Relaxed structures from a DFT study of an O vacancy near the interface of amorphous SiO2 on amorphous InGaZnO4 (model 2)

They can include metastable forms and reference structures, such as a clean host or a free molecule. Learned potentials proposed many of the starting structures, and made any amorphous part.

A reaction's end (Ga20HIn20O149Si35Zn20, net moment 1 μB), relaxed in r2SCAN:
245
Lattice="11 0 0 0 11 0 0 0 26.7144" pbc="T T T"
O 6.973 1.4 0.113
In 8.379 5.725 0.066
In 0.011 9.027 0.095
O 3.543 9.07 0.135
Zn 9.011 1.138 0.232
O 7.247 3.895 0.49
Zn 10.713 3.5 0.622
O 6.718 6.873 0.743
O 6.815 9.453 0.912
Zn 5.897 0.134 0.977
O 9.749 10.541 1.004
Ga 2.556 10.528 1.111
Zn 2.685 7.573 1.238
O 9.762 7.82 1.336
Zn 2.34 2.557 1.727
O 3.968 6.247 1.691
O 4.237 0.044 1.806
O 9.519 2.393 1.78
O 1.469 9.172 1.817
O 1 4.075 2.021
O 9.058 5.314 2.078
O 1.626 0.85 2.162
In 8.502 9.224 2.286
Zn 10.712 6.529 2.356
Zn 10.558 0.731 2.452
In 7.88 3.426 2.576
In 5.726 6.663 2.599
O 1.492 6.831 2.943
O 3.532 3.333 2.952
In 2.844 5.25 3.193
O 6.592 1.995 3.361
O 7.47 7.634 3.465
Ga 4.562 10.262 3.479
O 8.932 10.822 3.549
O 6.744 5.059 3.642
Ga 1.627 8.584 3.644
O 3.532 8.755 3.718
In 0.059 3.616 3.813
Ga 8.487 5.97 3.831
O 6.363 10.184 3.766
Zn 4.807 2.397 4.016
O 0.156 1.64 4.249
Zn 1.911 0.828 4.268
Ga 7.354 0.668 4.435
O 9.133 4.061 4.397
O 4.435 6.261 4.421
O 10.07 6.71 4.418
O 3.853 0.63 4.497
O 0.909 10.012 4.617
O 1.539 4.644 5.083
Zn 6.877 8.677 5.125
Zn 10.079 0.1 5.157
Ga 5.723 5.142 5.334
Ga 3.713 7.719 5.461
O 1.784 7.779 5.549
O 4.556 3.646 5.59
O 8.622 1.348 5.655
O 5.023 9.018 5.973
Ga 2.76 3.62 6.138
In 0.239 6.336 6.126
O 6.637 6.734 6.132
O 8.302 9.57 6.103
O 6.166 0.968 6.24
O 2.353 1.803 6.286
In 9.022 3.252 6.413
O 7.029 4.226 6.414
In 4.292 0.082 6.519
Ga 1.079 9.483 6.465
O 10.977 10.975 6.933
O 3.967 6.676 7.034
O 9.539 5.313 7.122
Zn 7.85 0.391 7.292
Zn 6.142 2.689 7.276
Ga 7.722 5.796 7.331
O 2.679 9.889 7.264
Ga 0.88 1.489 7.418
O 10.878 3.025 7.415
O 10.857 8.322 7.444
Zn 5.556 7.752 7.499
Ga 9.036 8.839 7.583
O 2.798 4.118 7.899
O 8.036 2.276 8.133
O 1.054 6.099 8.185
Ga 2.958 5.957 8.364
O 8.186 7.405 8.364
O 4.405 0.628 8.592
Zn 10.985 4.51 8.669
O 8.362 10.13 8.788
Zn 3.326 2.509 8.87
O 5.392 3.07 9.009
O 1.651 1.44 9.095
O 7.178 5.246 9.079
O 5.401 8.748 9.06
Ga 0.648 7.822 9.229
In 3.52 9.724 9.178
O 2.56 7.751 9.544
Ga 8.593 2.711 9.809
O 4.154 5.761 9.812
Ga 8.697 6.183 9.827
Ga 5.638 4.651 9.928
O 0.5 9.585 10.032
Zn 9.83 10.577 10.011
O 9.485 4.394 10.15
O 9.945 1.512 10.185
O 10.311 7.083 10.24
In 7.021 8.956 10.303
In 5.261 1.347 10.432
Ga 0.68 1.999 10.528
O 1.03 3.818 10.84
O 3.675 2.648 10.852
O 7.344 2.176 11.095
Ga 3.684 7.092 11.126
O 3.48 10.608 11.064
O 7.863 7.13 11.192
O 6.095 10.637 11.317
O 8.728 9.747 11.521
Ga 2.727 3.924 11.664
O 5.887 4.754 11.764
In 1.554 10.124 11.751
Zn 10.572 4.685 11.914
O 5.288 7.877 11.865
O 0.905 1.113 12.112
O 2.969 5.698 12.232
In 9.639 7.956 12.26
O 2.693 8.279 12.27
In 7.658 0.426 12.415
Zn 6.918 3.405 12.673
In 6.663 6.432 12.789
In 4.39 9.659 12.753
O 10.758 6.31 12.854
Zn 1.446 7.063 13.162
O 0.292 9.068 13.311
O 2.576 3.437 13.438
O 6.212 1.825 13.469
O 8.062 4.758 13.541
O 10.328 3.489 13.618
O 8.997 0.741 13.849
O 8.139 7.599 13.848
O 2.436 10.482 13.815
In 0.934 2.119 13.902
O 5.573 10.478 14.209
In 3.45 5.105 14.262
O 5.243 6.269 14.431
Si 1.128 9.855 14.501
Si 9.163 4.127 14.585
Si 5.617 1.002 14.744
O 0.166 0.079 15.009
O 2.136 6.518 15.057
Si 9.523 0 15.15
O 4.17 1.6 15.178
O 8.948 9.517 15.346
O 8.293 3.052 15.439
Si 8.139 8.132 15.376
O 1.641 2.478 15.745
Si 5.269 7.265 15.749
O 3.974 8.236 15.722
O 9.838 5.052 15.758
O 6.571 8.183 15.818
O 1.398 8.917 15.782
O 6.596 1.163 16.043
Si 3.176 2.44 16.115
Si 2.456 7.743 16.089
O 3.855 4.027 16.166
O 9.189 0.81 16.499
Si 7.98 1.876 16.496
O 8.836 7.262 16.529
O 5.104 6.238 16.991
Si 9.389 5.864 17.095
Si 4.65 4.76 17.441
O 3.241 1.935 17.634
O 2.396 7.394 17.652
O 5.92 3.886 17.824
O 8.236 5.083 17.919
O 7.974 2.435 18.01
O 10.557 6.197 18.166
O 0.794 0.791 18.419
Si 7.389 3.846 18.51
O 3.668 4.84 18.694
Si 2.139 1.69 18.779
Si 2.169 7.707 19.242
O 1.552 3.093 19.319
O 10.018 9.804 19.317
O 2.484 9.274 19.528
Si 10.873 0.175 19.612
Si 0.108 6.602 19.655
O 3.059 0.87 19.841
O 7.315 3.888 20.117
O 3.304 6.962 20.134
Si 3.796 5.438 20.204
O 9.825 1.195 20.333
O 0.377 5.186 20.456
O 10.03 7.505 20.515
Si 2.49 10.534 20.553
Si 1.389 3.931 20.69
O 5.304 5.427 20.717
Si 9.445 9.013 20.661
O 0.941 10.861 20.812
O 7.838 8.988 20.986
O 2.832 4.537 21.129
Si 6.479 4.523 21.354
Si 9.373 0.637 21.804
O 0.976 2.846 21.804
O 7.758 0.504 21.908
O 9.872 10.046 21.888
O 3.243 10.325 21.935
O 5.799 3.348 22.228
O 7.402 5.492 22.222
H 1.32 8.025 22.206
Si 7.302 9.953 22.223
O 5.71 9.796 22.294
O 9.997 1.578 22.954
Si 4.453 10.558 22.961
O 4.884 1.093 23.216
Si 0.452 2.26 23.202
O 9.652 4.952 23.401
O 8.885 7.376 23.39
Si 8.301 5.859 23.509
Si 5.276 2.617 23.554
O 7.878 9.69 23.724
O 1.35 1.184 24.036
O 3.913 3.294 24.166
O 0.519 3.478 24.253
O 0.955 6.012 24.288
Si 8.909 8.636 24.409
O 3.964 9.933 24.362
Si 10.805 4.887 24.509
O 6.429 2.767 24.702
O 3.225 7.372 24.796
O 7.56 5.6 24.891
O 10.338 9.156 24.868
Si 2.08 6.381 25.395
Si 4.028 8.672 25.367
O 5.604 8.302 25.459
Si 1.193 1.257 25.665
Si 3.456 3.502 25.701
O 8.186 8.137 25.805
O 2.788 4.961 25.892
O 10.243 4.905 26.052
O 10.772 1.823 26.198
O 2.362 2.363 26.258
Si 6.362 2.861 26.328
O 1.538 10.805 26.276
O 4.762 3.15 26.64
O 1.328 7.142 26.606
Si 6.758 8.223 26.556

A reaction's end (Ga20HIn20O149Si35Zn20, net moment 1 μB), relaxed in r2SCAN under constraints:
245
Lattice="11 0 0 0 11 0 0 0 26.7144" pbc="T T T"
O 6.971 1.404 0.111
In 8.366 5.73 0.061
In 0.01 9.034 0.102
O 3.543 9.076 0.14
Zn 9.009 1.145 0.231
O 7.246 3.897 0.485
Zn 10.708 3.512 0.621
O 6.702 6.873 0.742
O 6.814 9.456 0.913
Zn 5.896 0.137 0.975
O 9.745 10.549 1.005
Ga 2.555 10.534 1.114
Zn 2.684 7.579 1.24
O 9.762 7.831 1.345
Zn 2.337 2.563 1.726
O 3.962 6.248 1.693
O 4.237 0.051 1.806
O 9.518 2.401 1.782
O 1.469 9.179 1.82
O 0.997 4.082 2.021
O 9.05 5.32 2.075
O 1.625 0.856 2.164
In 8.499 9.231 2.289
Zn 10.708 6.532 2.357
Zn 10.556 0.737 2.452
In 7.876 3.431 2.573
In 5.72 6.665 2.602
O 1.488 6.835 2.944
O 3.527 3.336 2.955
In 2.838 5.253 3.194
O 6.591 1.998 3.36
O 7.466 7.636 3.464
Ga 4.562 10.264 3.476
O 6.74 5.061 3.64
Ga 1.626 8.587 3.645
O 8.93 10.828 3.55
O 3.533 8.756 3.718
In 0.055 3.617 3.811
Ga 8.483 5.974 3.829
O 6.362 10.187 3.765
Zn 4.805 2.399 4.012
Zn 1.91 0.831 4.266
O 0.154 1.643 4.25
Ga 7.352 0.672 4.436
O 9.13 4.064 4.396
O 4.432 6.261 4.422
O 10.066 6.712 4.418
O 3.853 0.631 4.494
O 0.909 10.015 4.618
O 1.536 4.645 5.082
Zn 6.877 8.68 5.123
Zn 10.078 0.101 5.156
Ga 5.722 5.142 5.333
Ga 3.713 7.72 5.462
O 1.784 7.78 5.548
O 4.556 3.645 5.59
O 8.623 1.349 5.655
O 5.024 9.018 5.973
Ga 2.759 3.62 6.136
In 0.239 6.336 6.123
O 6.639 6.733 6.129
O 8.303 9.57 6.101
O 6.168 0.968 6.235
O 2.353 1.803 6.282
In 9.023 3.253 6.412
O 7.03 4.226 6.412
In 4.293 0.082 6.514
Ga 1.079 9.483 6.463
O 10.976 10.974 6.933
O 3.969 6.677 7.034
O 9.54 5.312 7.123
Zn 7.853 0.391 7.291
Zn 6.143 2.687 7.272
Ga 7.723 5.795 7.329
O 2.68 9.889 7.26
Ga 0.88 1.488 7.414
O 10.879 3.025 7.413
O 10.857 8.32 7.44
Zn 5.561 7.749 7.497
Ga 9.037 8.837 7.581
O 2.8 4.117 7.897
O 8.036 2.276 8.132
O 1.057 6.097 8.182
Ga 2.962 5.955 8.363
O 8.188 7.404 8.363
O 4.411 0.624 8.586
Zn 10.988 4.509 8.668
O 8.362 10.129 8.786
Zn 3.33 2.505 8.865
O 5.395 3.065 9.006
O 1.654 1.438 9.089
O 7.181 5.243 9.076
O 5.406 8.74 9.06
Ga 0.651 7.818 9.223
In 3.527 9.716 9.168
O 2.564 7.747 9.542
Ga 8.592 2.708 9.808
O 4.159 5.756 9.81
Ga 8.702 6.179 9.822
Ga 5.642 4.645 9.926
O 0.501 9.582 10.022
Zn 9.831 10.575 10.008
O 9.947 1.51 10.176
O 9.486 4.39 10.15
O 10.316 7.078 10.236
In 7.027 8.951 10.301
In 5.263 1.34 10.428
Ga 0.681 1.999 10.519
O 3.678 2.642 10.846
O 1.033 3.817 10.835
O 7.347 2.168 11.097
Ga 3.692 7.088 11.124
O 3.489 10.604 11.052
O 7.87 7.125 11.189
O 6.098 10.631 11.318
O 8.732 9.743 11.517
Ga 2.732 3.92 11.657
In 1.562 10.123 11.733
O 5.894 4.746 11.761
Zn 10.573 4.68 11.914
O 5.296 7.869 11.866
O 0.903 1.108 12.099
O 2.976 5.692 12.23
In 9.649 7.952 12.253
O 2.701 8.276 12.267
In 7.659 0.418 12.418
Zn 6.919 3.396 12.676
In 4.397 9.657 12.746
In 6.674 6.422 12.784
O 10.768 6.307 12.851
Zn 1.46 7.052 13.156
O 0.301 9.071 13.293
O 2.59 3.424 13.429
O 6.211 1.819 13.476
O 8.069 4.745 13.542
O 10.336 3.478 13.614
O 9.004 0.727 13.849
O 8.152 7.587 13.841
O 2.442 10.499 13.79
In 0.945 2.109 13.89
O 5.576 10.47 14.209
In 3.466 5.087 14.256
O 5.264 6.242 14.43
Si 1.143 9.857 14.477
Si 9.17 4.11 14.585
Si 5.619 0.992 14.75
O 0.176 0.066 15.008
O 2.152 6.5 15.049
Si 9.533 10.986 15.149
O 4.173 1.585 15.197
O 8.96 9.502 15.342
O 8.299 3.033 15.434
Si 8.154 8.116 15.369
O 1.64 2.47 15.735
Si 5.29 7.24 15.745
O 3.999 8.214 15.71
O 1.443 8.911 15.743
O 9.845 5.027 15.765
O 6.588 8.162 15.814
O 6.603 1.147 16.047
Si 3.171 2.43 16.12
Si 2.481 7.728 16.072
O 3.852 4.016 16.168
O 9.196 0.794 16.499
Si 7.987 1.861 16.495
O 8.851 7.242 16.52
O 5.121 6.217 16.99
Si 9.385 5.84 17.097
Si 4.649 4.745 17.444
H 10.793 8.809 17.498
O 3.215 1.938 17.644
O 2.411 7.389 17.637
O 5.907 3.854 17.831
O 8.211 5.071 17.902
O 7.979 2.424 18.009
O 10.536 6.162 18.189
O 0.759 0.816 18.44
Si 7.381 3.83 18.508
O 3.665 4.84 18.694
Si 2.113 1.705 18.791
Si 2.168 7.708 19.223
O 1.535 3.113 19.329
O 9.944 9.859 19.351
O 2.483 9.274 19.519
Si 10.843 0.202 19.638
Si 0.104 6.614 19.657
O 3.029 0.88 19.853
O 7.311 3.882 20.115
O 3.291 6.962 20.131
Si 3.793 5.44 20.204
O 9.824 1.231 20.384
O 0.381 5.212 20.482
O 10.05 7.542 20.523
Si 2.475 10.53 20.55
Si 1.382 3.947 20.705
O 5.303 5.432 20.711
Si 9.429 9.033 20.694
O 0.921 10.835 20.812
O 7.826 8.988 21.026
O 2.834 4.539 21.135
Si 6.476 4.525 21.349
Si 9.361 0.654 21.844
O 0.964 2.858 21.815
O 7.746 0.514 21.94
O 9.859 10.062 21.924
O 3.229 10.316 21.931
O 5.791 3.356 22.227
O 7.405 5.493 22.213
O 5.696 9.806 22.312
Si 7.288 9.961 22.254
O 9.987 1.594 22.993
Si 4.431 10.566 22.963
O 4.854 1.105 23.206
Si 0.447 2.276 23.218
O 9.652 4.961 23.403
O 8.873 7.382 23.393
Si 8.296 5.861 23.507
Si 5.263 2.624 23.551
O 7.861 9.694 23.754
O 1.351 1.198 24.042
O 3.905 3.308 24.167
O 0.524 3.495 24.266
O 0.951 6.029 24.29
Si 8.9 8.636 24.421
O 3.947 9.946 24.368
Si 10.803 4.903 24.513
O 6.418 2.762 24.698
O 3.225 7.38 24.8
O 7.549 5.595 24.884
O 10.328 9.159 24.879
Si 2.076 6.393 25.397
Si 4.024 8.683 25.369
O 5.602 8.319 25.458
Si 1.192 1.265 25.67
Si 3.452 3.513 25.703
O 8.182 8.121 25.815
O 2.781 4.971 25.896
O 10.237 4.92 26.055
O 10.771 1.832 26.202
O 2.361 2.371 26.263
Si 6.357 2.864 26.324
O 1.536 10.812 26.279
O 4.759 3.16 26.64
O 1.326 7.153 26.609
Si 6.751 8.225 26.559

A reaction's end (Ga20HIn20O149Si35Zn20, net moment 1 μB), relaxed in r2SCAN:
245
Lattice="11 0 0 0 11 0 0 0 26.7144" pbc="T T T"
O 6.981 1.435 0.108
In 8.407 5.751 0.086
In 0.005 9.018 0.086
O 3.528 9.039 0.131
Zn 9.021 1.146 0.23
O 7.249 3.933 0.536
Zn 10.727 3.501 0.623
O 6.74 6.894 0.757
O 6.793 9.47 0.899
Zn 5.899 0.165 0.961
O 9.744 10.536 0.993
Ga 2.559 10.5 1.12
Zn 2.67 7.541 1.224
O 9.742 7.804 1.313
Zn 2.356 2.534 1.736
O 3.968 6.229 1.685
O 4.243 0.03 1.795
O 9.531 2.391 1.784
O 1.458 9.151 1.816
O 1.02 4.056 2.019
O 9.087 5.312 2.092
O 1.632 0.83 2.168
In 8.486 9.223 2.269
Zn 10.711 6.546 2.365
Zn 10.563 0.718 2.45
In 7.894 3.425 2.589
In 5.727 6.653 2.593
O 1.496 6.817 2.942
O 3.543 3.318 2.96
In 2.847 5.234 3.189
O 6.602 1.987 3.359
O 7.473 7.632 3.461
Ga 4.572 10.253 3.47
O 8.94 10.812 3.541
O 6.754 5.058 3.642
Ga 1.635 8.573 3.644
O 3.54 8.747 3.712
In 0.064 3.604 3.805
Ga 8.493 5.974 3.834
O 6.372 10.176 3.762
Zn 4.819 2.385 4.023
O 0.161 1.63 4.249
Zn 1.917 0.817 4.269
Ga 7.363 0.659 4.431
O 9.145 4.06 4.402
O 4.439 6.251 4.416
O 10.07 6.724 4.426
O 3.862 0.618 4.491
O 0.917 10.002 4.616
O 1.543 4.636 5.077
Zn 6.885 8.67 5.122
Zn 10.083 0.088 5.153
Ga 5.73 5.137 5.33
Ga 3.721 7.711 5.457
O 1.792 7.77 5.546
O 4.565 3.639 5.594
O 8.629 1.341 5.65
O 5.03 9.01 5.97
Ga 2.764 3.612 6.131
In 0.245 6.329 6.125
O 6.643 6.729 6.126
O 8.309 9.568 6.098
O 6.171 0.963 6.234
O 2.36 1.794 6.279
In 9.029 3.244 6.413
O 7.037 4.221 6.408
In 4.3 0.071 6.515
Ga 1.086 9.476 6.462
O 10.982 10.968 6.93
O 3.974 6.67 7.032
O 9.547 5.306 7.121
Zn 7.853 0.388 7.288
Zn 6.141 2.686 7.267
Ga 7.729 5.791 7.323
O 2.686 9.882 7.261
Ga 0.886 1.482 7.41
O 10.884 3.019 7.415
O 10.864 8.318 7.443
Zn 5.564 7.746 7.498
Ga 9.044 8.836 7.578
O 2.797 4.111 7.891
O 8.034 2.274 8.126
O 1.06 6.097 8.184
Ga 2.961 5.949 8.357
O 8.194 7.401 8.353
O 4.412 0.619 8.588
Zn 10.995 4.504 8.671
O 8.365 10.126 8.783
Zn 3.33 2.504 8.864
O 5.388 3.064 9
O 1.657 1.432 9.087
O 7.175 5.247 9.068
O 5.407 8.74 9.059
Ga 0.652 7.82 9.227
In 3.527 9.719 9.175
O 2.562 7.755 9.549
Ga 8.586 2.711 9.803
O 4.146 5.756 9.809
Ga 8.698 6.182 9.816
Ga 5.633 4.648 9.912
O 0.497 9.58 10.035
Zn 9.831 10.579 10.007
O 9.479 4.393 10.144
O 9.943 1.514 10.167
O 10.315 7.076 10.235
In 7.027 8.962 10.297
In 5.255 1.339 10.433
Ga 0.677 2.001 10.509
O 3.671 2.646 10.849
O 1.027 3.822 10.818
O 7.338 2.168 11.086
Ga 3.683 7.094 11.124
O 3.489 10.606 11.062
O 7.868 7.136 11.179
O 6.097 10.63 11.322
O 8.733 9.751 11.518
Ga 2.721 3.927 11.652
O 5.877 4.753 11.744
In 1.559 10.13 11.744
Zn 10.568 4.688 11.903
O 5.286 7.87 11.869
O 0.891 1.113 12.091
O 2.963 5.702 12.226
In 9.649 7.957 12.248
O 2.695 8.285 12.278
In 7.659 0.426 12.415
Zn 6.889 3.397 12.654
O 10.768 6.31 12.849
In 6.677 6.424 12.769
In 4.391 9.653 12.76
Zn 1.445 7.074 13.172
O 0.29 9.07 13.316
O 2.554 3.446 13.428
O 6.197 1.82 13.462
O 8.054 4.751 13.496
O 10.308 3.474 13.59
O 8.994 0.759 13.848
O 8.162 7.597 13.839
O 2.414 10.521 13.798
In 0.92 2.115 13.879
In 3.445 5.108 14.248
O 5.559 10.48 14.22
O 5.282 6.212 14.415
Si 9.133 4.104 14.549
Si 1.119 9.879 14.494
Si 5.598 1.008 14.742
O 0.145 0.082 15.023
O 2.16 6.538 15.076
Si 9.503 0.025 15.16
O 4.152 1.62 15.165
O 8.918 9.546 15.347
O 8.239 3.046 15.398
Si 8.178 8.126 15.368
O 4.042 8.253 15.576
O 1.606 2.457 15.73
O 9.795 5.016 15.732
Si 5.3 7.235 15.708
O 6.62 8.115 15.836
O 1.448 8.95 15.77
Si 2.538 7.799 16.04
O 6.564 1.171 16.051
Si 3.141 2.442 16.099
O 3.781 4.042 16.159
O 9.161 0.845 16.505
Si 7.941 1.902 16.494
O 8.948 7.287 16.501
O 5.052 6.24 16.962
Si 9.324 5.826 17.058
Si 4.549 4.786 17.442
O 3.209 1.944 17.621
O 2.612 7.549 17.624
O 8.045 5.145 17.788
O 5.78 3.872 17.859
O 7.913 2.505 17.995
O 10.45 5.986 18.206
O 0.854 0.678 18.378
Si 7.276 3.904 18.48
Si 2.079 1.727 18.744
O 3.548 4.927 18.673
Si 2.522 8.102 19.148
O 1.393 3.106 19.221
O 9.995 9.685 19.279
H 1.101 8.309 19.397
O 3.276 9.519 19.451
Si 10.987 10.965 19.564
Si 10.916 6.267 19.747
O 2.989 1.121 19.942
O 7.23 4.024 20.085
Si 3.619 5.494 20.198
O 3.212 7.049 20.159
O 10.056 1.057 20.342
O 9.942 7.359 20.509
Si 2.728 10.637 20.508
O 10.959 4.843 20.58
Si 9.444 8.898 20.636
O 1.13 10.449 20.608
Si 1.22 3.812 20.668
O 5.106 5.39 20.785
O 7.843 8.926 20.982
O 2.569 4.629 21.057
Si 6.373 4.565 21.359
O 7.857 0.446 21.796
Si 9.48 0.517 21.769
O 1.061 2.644 21.769
O 9.954 9.92 21.845
O 3.317 10.552 21.978
O 5.801 3.32 22.221
Si 7.333 9.936 22.187
O 7.276 5.535 22.259
O 5.739 9.811 22.288
O 10.052 1.448 22.952
Si 4.528 10.595 23.017
Si 0.483 2.179 23.191
O 5.05 1.076 23.379
O 9.569 4.944 23.402
O 8.846 7.379 23.385
Si 8.233 5.874 23.523
Si 5.333 2.643 23.596
O 7.92 9.725 23.692
O 1.397 1.165 24.071
O 3.936 3.283 24.174
O 0.475 3.459 24.159
O 0.913 5.984 24.274
Si 8.912 8.645 24.396
O 3.977 9.903 24.361
Si 10.757 4.856 24.471
O 6.481 2.887 24.729
O 3.191 7.355 24.784
O 7.532 5.649 24.932
O 10.353 9.134 24.854
Si 2.042 6.361 25.375
Si 4.014 8.64 25.363
O 5.587 8.258 25.46
Si 1.211 1.245 25.689
Si 3.463 3.499 25.705
O 8.176 8.188 25.796
O 2.765 4.946 25.873
O 10.224 4.861 26.027
O 10.79 1.826 26.197
O 2.38 2.353 26.272
O 1.537 10.789 26.295
Si 6.378 2.911 26.353
Si 6.75 8.231 26.55
O 1.303 7.118 26.597
O 4.77 3.17 26.651

A reaction's end (Ga20HIn20O149Si35Zn20, net moment 1 μB), relaxed in HSE06 under constraints:
245
Lattice="11 0 0 0 11 0 0 0 26.7144" pbc="T T T"
In 8.317 5.649 0.021
O 6.937 1.363 0.084
In 0.018 9.04 0.108
O 3.555 9.092 0.11
Zn 8.995 1.131 0.202
O 7.225 3.848 0.475
Zn 10.682 3.508 0.625
O 6.714 6.839 0.73
Zn 5.873 0.065 0.92
O 6.834 9.414 0.914
O 9.75 10.554 0.993
Ga 2.557 10.554 1.109
Zn 2.71 7.598 1.225
O 9.817 7.874 1.393
O 9.473 2.384 1.74
Zn 2.313 2.603 1.73
O 3.991 6.282 1.717
O 4.241 0.032 1.807
O 1.496 9.189 1.811
O 0.95 4.094 2.033
O 9.028 5.321 2.037
O 1.636 0.877 2.155
Zn 10.737 6.507 2.327
In 8.526 9.236 2.285
Zn 10.55 0.765 2.431
In 7.885 3.427 2.578
In 5.752 6.67 2.603
O 1.514 6.846 2.941
O 3.501 3.37 2.968
In 2.874 5.294 3.214
O 6.594 2.03 3.389
O 7.479 7.644 3.458
Ga 4.56 10.284 3.49
O 8.925 10.831 3.542
O 6.756 5.076 3.643
Ga 1.64 8.599 3.638
O 3.535 8.78 3.74
Ga 8.501 5.978 3.793
O 6.355 10.202 3.782
In 0.087 3.643 3.855
Zn 4.793 2.423 4.015
O 0.153 1.661 4.224
Zn 1.907 0.836 4.261
Ga 7.355 0.68 4.424
O 9.142 4.053 4.369
O 4.451 6.288 4.429
O 10.091 6.672 4.395
O 3.854 0.646 4.511
O 0.917 10.02 4.612
Zn 10.084 0.123 5.145
O 1.548 4.672 5.094
Zn 6.882 8.692 5.125
Ga 5.739 5.16 5.332
Ga 3.716 7.741 5.469
O 1.784 7.799 5.547
O 8.613 1.352 5.649
O 4.559 3.683 5.583
O 5.029 9.031 5.986
Ga 2.773 3.649 6.146
In 0.249 6.366 6.112
O 6.634 6.734 6.144
O 8.307 9.573 6.11
O 6.162 0.979 6.262
O 2.345 1.844 6.278
In 9.005 3.255 6.387
O 7.041 4.234 6.412
In 4.305 0.086 6.527
Ga 1.091 9.506 6.462
O 10.998 0 6.915
O 3.947 6.709 7.045
O 9.542 5.324 7.087
Zn 7.851 0.393 7.287
Zn 6.158 2.7 7.288
Ga 7.731 5.802 7.328
O 2.691 9.905 7.268
Ga 0.88 1.521 7.406
O 10.855 3.038 7.375
O 10.866 8.348 7.442
Zn 5.55 7.756 7.505
Ga 9.043 8.844 7.585
O 2.814 4.145 7.902
O 8.047 2.287 8.133
O 1.043 6.113 8.17
O 8.206 7.402 8.349
Ga 2.948 5.98 8.373
O 4.399 0.634 8.6
Zn 10.915 4.548 8.6
O 8.364 10.126 8.789
Zn 3.317 2.534 8.886
O 5.4 3.084 9.019
O 1.631 1.492 9.087
O 7.172 5.271 9.073
O 5.413 8.755 9.07
Ga 0.639 7.835 9.228
In 3.536 9.716 9.174
O 2.548 7.754 9.546
Ga 8.595 2.715 9.811
O 4.154 5.778 9.817
Ga 8.684 6.204 9.829
Ga 5.638 4.671 9.928
O 0.488 9.59 10.041
Zn 9.819 10.585 10.025
O 9.481 4.406 10.131
O 9.944 1.521 10.193
O 10.296 7.103 10.235
In 7.022 8.984 10.304
In 5.274 1.364 10.412
Ga 0.674 2.005 10.541
O 3.697 2.654 10.863
O 1.034 3.798 10.91
O 7.35 2.177 11.101
Ga 3.674 7.084 11.144
O 3.466 10.575 11.055
O 7.847 7.154 11.189
O 6.09 10.659 11.302
O 8.708 9.752 11.527
Ga 2.734 3.905 11.695
In 1.549 10.117 11.743
O 5.916 4.768 11.757
Zn 10.567 4.684 11.924
O 5.268 7.875 11.889
O 0.906 1.104 12.115
O 2.984 5.679 12.251
In 9.626 7.964 12.255
O 2.678 8.267 12.273
In 7.636 0.429 12.422
Zn 6.912 3.405 12.683
In 4.37 9.655 12.743
O 10.745 6.325 12.834
In 6.656 6.441 12.786
Zn 1.435 7.058 13.176
O 0.288 9.067 13.298
O 6.21 1.821 13.483
O 2.604 3.426 13.467
O 10.329 3.466 13.628
O 8.061 4.731 13.577
O 8.133 7.585 13.844
O 2.425 10.488 13.79
O 8.957 0.671 13.873
In 0.948 2.12 13.894
O 5.545 10.476 14.189
In 3.458 5.099 14.276
O 5.255 6.242 14.441
Si 1.127 9.854 14.48
Si 9.164 4.087 14.603
Si 5.61 0.988 14.746
O 0.154 0.055 15.01
O 2.147 6.507 15.054
O 4.174 1.593 15.2
Si 9.517 10.951 15.165
Si 8.143 8.091 15.379
O 8.978 9.456 15.372
O 8.31 3 15.453
O 1.639 2.445 15.738
O 3.996 8.209 15.724
O 1.443 8.912 15.742
O 9.848 4.997 15.781
Si 5.284 7.236 15.756
O 6.579 8.16 15.821
O 6.592 1.124 16.041
Si 3.168 2.427 16.122
Si 2.477 7.733 16.076
O 3.837 4.016 16.179
O 9.173 0.752 16.515
Si 7.975 1.827 16.501
O 8.81 7.189 16.521
O 5.115 6.21 16.995
Si 9.381 5.81 17.107
Si 4.65 4.738 17.446
H 10.784 8.761 17.483
O 3.22 1.933 17.642
O 2.4 7.383 17.636
O 5.913 3.85 17.805
O 8.233 5.026 17.927
O 7.953 2.385 18.015
O 10.53 6.163 18.187
O 0.773 0.812 18.448
Si 7.373 3.798 18.506
O 3.687 4.832 18.708
Si 2.128 1.694 18.794
Si 2.168 7.698 19.22
O 1.559 3.099 19.342
O 9.968 9.855 19.352
O 2.473 9.263 19.512
Si 10.862 0.197 19.643
Si 0.107 6.604 19.652
O 3.049 0.858 19.84
O 7.277 3.853 20.108
O 3.295 6.961 20.124
Si 3.798 5.444 20.211
O 9.838 1.222 20.382
O 0.383 5.2 20.466
O 10.069 7.541 20.521
Si 2.488 10.516 20.54
Si 1.389 3.946 20.704
O 5.302 5.44 20.733
Si 9.45 9.03 20.688
O 0.942 10.838 20.815
O 7.85 8.984 21.016
O 2.831 4.551 21.138
Si 6.472 4.517 21.345
Si 9.378 0.647 21.839
O 0.967 2.869 21.82
O 7.768 0.503 21.94
O 9.876 10.058 21.917
O 3.255 10.287 21.91
O 5.79 3.357 22.23
O 7.428 5.478 22.183
Si 7.317 9.951 22.247
O 5.726 9.8 22.296
Si 4.455 10.551 22.938
O 9.997 1.591 22.985
O 4.854 1.095 23.177
Si 0.449 2.281 23.217
O 9.659 4.959 23.398
O 8.876 7.368 23.387
Si 5.256 2.609 23.538
Si 8.3 5.849 23.484
O 7.883 9.677 23.748
O 1.352 1.206 24.041
O 3.9 3.287 24.154
O 0.517 3.495 24.266
O 0.954 6.022 24.296
O 3.983 9.93 24.343
Si 8.911 8.613 24.42
Si 10.802 4.903 24.512
O 6.404 2.735 24.689
O 7.532 5.574 24.845
O 3.234 7.379 24.782
O 10.334 9.13 24.891
Si 2.09 6.394 25.386
Si 4.04 8.675 25.352
O 5.612 8.299 25.464
Si 1.19 1.28 25.667
Si 3.45 3.51 25.685
O 8.193 8.089 25.808
O 2.808 4.977 25.874
O 10.219 4.919 26.044
O 10.768 1.834 26.192
O 2.348 2.393 26.257
Si 6.335 2.821 26.312
O 1.543 10.832 26.277
O 4.746 3.14 26.624
O 1.352 7.152 26.601
Si 6.768 8.191 26.555
